Relaxed surfaces of SnAl8O14 (C2/m)

Miller indices refer to the conventional cell with roughly a = 18.3 Å, b = 3.0 Å, c = 18.8 Å, beta = 115.3°. A slab's termination, or an adsorbate's site, needn't be the most stable one. Unless it was free, the lattice is the bulk crystal's, which may come from another functional.

A (001) slab (32 Al, 56 O and 4 Sn atoms), relaxed in r2SCAN:
92
Lattice="5.9204 0 0 -1.4801 9.1342 0 0 0 31.3125" pbc="T T F"
O -0.002 2.469 6.006
O 2.958 2.468 6.007
O 1.479 7.067 6.409
O 4.439 7.063 6.409
Al 1.478 2.75 6.73
Al 4.438 2.749 6.73
Sn -0.001 7.243 7.633
Sn 2.959 7.245 7.633
O 1.477 4.219 7.787
O 4.437 4.218 7.787
O 1.479 1.38 8.161
O 4.44 1.378 8.16
O 1.479 8.242 8.847
O 4.44 8.242 8.846
Al -0.001 0.926 8.995
Al 2.959 0.926 8.995
Al -0.002 4.268 9.031
Al 2.958 4.268 9.03
O -0.001 6.118 9.358
O 2.959 6.118 9.358
O 1.478 3.715 10.076
O 4.438 3.716 10.077
Al 1.478 7.066 10.464
Al 4.438 7.066 10.464
O -0.002 1.503 10.639
O 2.958 1.503 10.639
O -0.002 7.966 11.13
O 2.958 7.966 11.13
Al 1.478 2.463 11.367
Al 4.438 2.463 11.367
O 1.478 5.767 11.75
O 4.438 5.767 11.75
O -0.002 3.389 12.398
O 2.958 3.389 12.398
Al -0.002 5.17 12.521
Al 2.958 5.17 12.521
Al -0.003 8.714 12.737
Al 2.958 8.714 12.736
O 1.478 1.356 12.96
O 4.438 1.356 12.96
O 1.478 8.132 13.494
O 4.438 8.132 13.494
Al -0.003 2.314 13.97
Al 2.957 2.314 13.97
O -0.002 5.923 14.105
O 2.958 5.923 14.106
O 1.477 3.212 14.706
O 4.437 3.212 14.706
Al 1.478 6.821 14.841
Al 4.438 6.821 14.841
O -0.003 1.003 15.317
O 2.957 1.003 15.318
O -0.003 7.778 15.852
O 2.957 7.778 15.852
Al 1.477 0.421 16.075
Al 4.437 0.421 16.075
Al 1.476 3.965 16.291
Al 4.437 3.965 16.291
O 1.477 5.746 16.413
O 4.437 5.746 16.413
O -0.004 3.368 17.061
O 2.956 3.368 17.062
Al -0.004 6.672 17.445
Al 2.957 6.672 17.445
O 1.476 1.169 17.682
O 4.437 1.169 17.682
O 1.476 7.632 18.172
O 4.437 7.632 18.172
Al -0.004 2.069 18.347
Al 2.956 2.069 18.347
O -0.004 5.419 18.735
O 2.956 5.419 18.735
O 1.475 3.017 19.454
O 4.436 3.017 19.454
Al 1.476 4.867 19.781
Al 4.437 4.867 19.781
Al 1.475 8.209 19.816
Al 4.435 8.209 19.816
O -0.005 0.893 19.965
O 2.956 0.893 19.965
O -0.005 7.758 20.651
O 2.955 7.757 20.65
O -0.003 4.918 21.024
O 2.958 4.917 21.025
Sn 1.475 1.889 21.178
Sn 4.436 1.892 21.178
Al -0.004 6.387 22.082
Al 2.956 6.387 22.082
O -0.005 2.072 22.402
O 2.956 2.071 22.403
O 1.476 6.669 22.804
O 4.436 6.669 22.804
